Relaxed surfaces of Sr3Li2Sc2O5S2 (I4/mmm)

Miller indices refer to the conventional cell with roughly a = 4.1 Å, c = 26.3 Å. A slab's termination, or an adsorbate's site, needn't be the most stable one. Unless it was free, the lattice is the bulk crystal's, which may come from another functional.

A (105) slab (16 Li, 40 O, 16 S, 16 Sc and 24 Sr atoms), relaxed in r2SCAN with the first 42 atoms held:
112
Lattice="8.1764 0 0 -2.0441 16.6421 0 0 0 28.3056" pbc="T T F"
Sr 2.044 8.686 11.869
Sr 6.132 8.686 11.869
O 0 15.887 12.293
O 4.088 15.887 12.293
S 2.044 2.838 12.498
S 6.132 2.838 12.498
O 0 12.876 12.54
O 4.088 12.876 12.54
S 0 6.272 12.581
S 4.088 6.272 12.581
O 0 9.865 12.787
O 4.088 9.865 12.787
Sr 0 0.425 13.21
Sr 4.088 0.425 13.21
Li 0 3.927 13.346
Li 4.088 3.927 13.346
Sc 0 14.435 13.753
Sc 4.088 14.435 13.753
O 2.044 14.632 13.906
O 6.132 14.632 13.906
Sr 2.044 11.621 14.153
Sr 6.132 11.621 14.153
O 2.044 8.61 14.4
O 6.132 8.61 14.4
Sc 0 8.807 14.553
Sc 4.088 8.807 14.553
Li 2.044 2.672 14.959
Li 6.132 2.672 14.959
Sr 2.044 6.175 15.095
Sr 6.132 6.175 15.095
O 0 13.377 15.519
O 4.088 13.377 15.519
S 2.044 0.327 15.725
S 6.132 0.327 15.725
S 0 3.762 15.807
S 4.088 3.762 15.807
O 0 10.365 15.766
O 4.088 10.365 15.766
O 0 7.354 16.013
O 4.088 7.354 16.013
Sr 2.044 14.556 16.437
Sr 6.132 14.556 16.437
O 6.132 13.632 7.681
O 2.044 13.45 7.797
Sr 0 0.141 8.232
Sc 0.012 13.757 8.215
Sc 4.077 13.758 8.215
Li 2.06 7.514 8.629
Li 6.116 7.51 8.631
Sr 6.132 11.046 8.716
Sr 2.045 11.061 8.719
O 1.791 1.639 8.976
O 6.385 1.639 8.976
S -0.001 8.795 9.266
S 4.089 8.802 9.271
Sr 4.088 2.818 9.395
S 2.058 5.307 9.361
S 6.118 5.305 9.361
O -0.029 12.213 9.399
O 4.117 12.216 9.4
O -0.126 15.22 9.463
O 4.215 15.221 9.462
Sr 0 3.1 9.943
Li 0 6.365 10.049
Li 4.088 6.302 10.072
Sc 2.076 0.379 10.497
Sc 6.1 0.379 10.497
O 0 0.353 10.719
O 4.088 0.523 10.692
Sr 2.045 14.399 11.06
Sr 6.132 14.393 11.107
O 2.044 11.135 11.154
O 6.133 11.108 11.158
Sc -0.004 11.318 11.338
Sc 4.092 11.317 11.338
Li 2.085 5.161 11.721
Li 6.091 5.161 11.721
Li -0.041 1.439 16.585
Li 4.129 1.438 16.585
Sc 0.004 11.924 16.967
Sc 4.085 11.925 16.968
O 2.044 12.134 17.147
Sr 2.044 8.849 17.199
Sr 6.132 8.842 17.245
O 6.133 12.106 17.152
O 6.132 6.077 17.613
O 2.044 6.247 17.587
Sc -0.032 6.22 17.808
Sc 4.12 6.22 17.808
Li 6.132 0.298 18.233
Li 2.044 0.234 18.257
Sr 2.044 3.499 18.363
O 0.126 8.022 18.843
O 3.962 8.021 18.843
S -0.014 1.292 18.945
S 4.102 1.294 18.945
Sr 6.132 3.781 18.91
O 0.029 11.028 18.907
O 4.059 11.026 18.906
S 0.001 14.447 19.04
S 4.087 14.44 19.035
O 0.253 4.961 19.33
O 3.835 4.96 19.33
Sr 2.045 12.195 19.589
Sr 6.132 12.18 19.586
Li 2.06 15.731 19.675
Li 6.117 15.728 19.676
Sr 2.044 6.458 20.073
Sc -0.012 9.484 20.09
Sc 4.1 9.483 20.091
O 6.132 9.791 20.508
O 2.044 9.609 20.625

A (105) slab (8 Li, 20 O, 8 S, 8 Sc and 12 Sr atoms), relaxed in r2SCAN with the first 21 atoms held:
56
Lattice="4.0882 0 0 -2.0441 16.6421 0 0 0 28.0587" pbc="T T F"
Li 2.044 5.183 11.733
Sr 2.044 8.686 11.869
O 0 15.887 12.293
S 2.044 2.838 12.498
O 0 12.876 12.54
S 0 6.272 12.581
O 0 9.865 12.787
Sr 0 0.425 13.21
Li 0 3.927 13.346
Sc 0 14.435 13.753
O 2.044 14.632 13.906
Sr 2.044 11.621 14.153
O 2.044 8.61 14.4
Sc 0 8.807 14.553
Li 2.044 2.672 14.959
Sr 2.044 6.175 15.095
O 0 13.377 15.519
S 2.044 0.327 15.725
S 0 3.762 15.807
O 0 10.365 15.766
O 0 7.354 16.013
O 2.044 13.963 7.739
Sc 0 13.838 8.229
Sr 0 0.013 8.265
Li 2.044 7.496 8.594
Sr 2.044 11.014 8.727
O 2.044 1.495 8.864
S 0 8.799 9.212
O 0 12.242 9.317
S 2.044 5.296 9.351
O 0 15.346 9.434
Sr 0 3.118 9.863
Li 0 6.38 10.129
Sc 2.044 0.468 10.643
O 0 0.515 10.651
O 2.044 11.172 11.101
Sr 2.044 14.277 11.255
Sc 0 11.292 11.375
Li 0 1.514 16.629
Sr 2.044 14.647 16.561
Sc 0 11.917 17.006
O 2.044 12.19 17.115
Sr 2.044 8.791 17.344
O 2.044 6.207 17.561
Sc 0 6.313 17.981
Li 2.044 0.294 18.332
O 0 8.229 18.735
Sr 2.044 3.763 18.774
S 0 1.258 18.928
O 0 11.136 18.919
S 0 14.511 19.016
O 0 4.835 19.209
Sr 2.044 12.218 19.626
Li 2.044 15.748 19.742
Sc 0 9.551 20.112
O 2.044 9.903 20.533

A (103) slab (6 Li, 15 O, 6 S, 6 Sc and 9 Sr atoms), relaxed in r2SCAN with the first 19 atoms held:
42
Lattice="4.0882 0 0 -2.0441 14.4951 0 0 0 27.1754" pbc="T T F"
Sr 2.044 4.207 11.404
O 0 5.561 12.037
Sc 0 10.231 11.961
Li 2.044 0.762 12.052
O 2.044 10.457 12.067
S 0 2.013 12.636
Sr 2.044 7.577 12.978
S 0 13.141 13.32
O 2.044 4.696 13.889
O 0 9.593 13.919
Li 2.044 14.392 13.904
Sc 0 4.922 13.994
Sr 2.044 10.947 14.551
O 0 6.712 14.83
Sr 2.044 2.477 15.109
O 0 3.832 15.741
Sc 0 8.502 15.666
O 2.044 8.728 15.771
Li 0 13.527 15.756
Sr 2.044 6.055 7.866
O 0 7.352 8.328
Li 2.044 2.434 8.498
S 0 3.86 8.822
Sr 2.044 9.281 9.643
S 2.044 0.393 9.709
O 0 11.016 10.053
Li 0 1.547 10.178
O 2.044 6.499 10.208
Sc 0 6.649 10.3
Sr 2.044 12.675 10.647
O 0 8.377 11.249
S 0 0.364 16.253
Sr 2.044 5.666 16.652
S 0 11.459 17.096
Li 2.044 12.853 17.462
O 2.044 3.142 17.577
Sc 0 3.271 17.625
O 0 8.105 17.736
O 0 5.213 18.18
Sr 2.044 9.354 18.162
Sc 0 6.833 19.226
O 2.044 7.247 19.58

A (001) slab (4 Li, 10 O, 4 S, 4 Sc and 6 Sr atoms), relaxed in r2SCAN with the first 12 atoms held:
28
Lattice="5.7816 0 0 0 5.7816 0 0 0 28.534" pbc="T T F"
Sr 0 0 11.929
Sr 2.891 2.891 11.929
O 1.445 1.445 13.423
O 4.336 1.445 13.423
O 1.445 4.336 13.423
O 4.336 4.336 13.423
Sc 2.891 0 13.673
Sc 0 2.891 13.673
Sr 0 0 15.648
O 2.891 0 15.648
O 0 2.891 15.648
Sr 2.891 2.891 15.648
S 0 0 7.85
Li 1.309 1.309 9.078
Li 4.473 1.309 9.078
Li 1.309 4.473 9.078
Li 4.473 4.473 9.078
S 0 2.891 10.449
S 2.891 0 10.451
Sc 2.891 0 17.56
Sc 0 2.891 17.737
O 1.469 1.422 17.91
O 4.313 1.422 17.91
O 1.469 4.36 17.91
O 4.313 4.36 17.91
Sr 0 0 19.409
Sr 2.891 2.891 19.409
S 0 2.891 20.492

A (101) slab (6 Li, 15 O, 6 S, 6 Sc and 9 Sr atoms), relaxed in r2SCAN with the first 14 atoms held:
42
Lattice="4.0882 0 0 -2.0441 13.2921 0 0 0 27.0632" pbc="T T F"
S 2.044 4.182 11.74
Li 0 5.546 11.952
Sr 2.044 8.36 12.39
O 0 9.836 12.62
Sr 2.044 12.035 12.962
O 2.044 0.941 13.304
Sr 0 2.418 13.534
Li 2.044 5.232 13.972
S 0 6.596 14.184
O 2.044 9.522 14.639
Sc 0 9.769 14.678
O 0 11.72 14.982
Sc 2.044 0.38 15.285
O 0 0.627 15.324
S 2.044 4.857 7.878
Li 0 5.897 7.995
Sr 2.044 9.147 8.47
O 0 10.514 8.571
O 2.044 1.247 9.163
Sr 0 2.916 9.177
Sr 2.044 12.715 9.3
Li 2.044 5.878 9.948
S 0 7.377 10.103
O 2.044 10.265 10.611
Sc 0 10.425 10.656
O 0 12.365 11.066
Sc 2.044 1.083 11.215
O 0 1.274 11.213
S 2.044 3.585 15.851
Li 0 4.958 16.045
Sr 2.044 7.661 16.424
O 0 9.166 16.632
Sr 2.044 11.169 17.03
O 2.044 0.551 17.393
Sr 0 1.843 17.49
S 0 6.094 18.145
Li 2.044 5.06 18.157
O 2.044 9.008 18.573
Sc 0 9.124 18.604
O 0 11.157 18.602
Sc 0 12.995 19.17
O 0 0.189 19.384
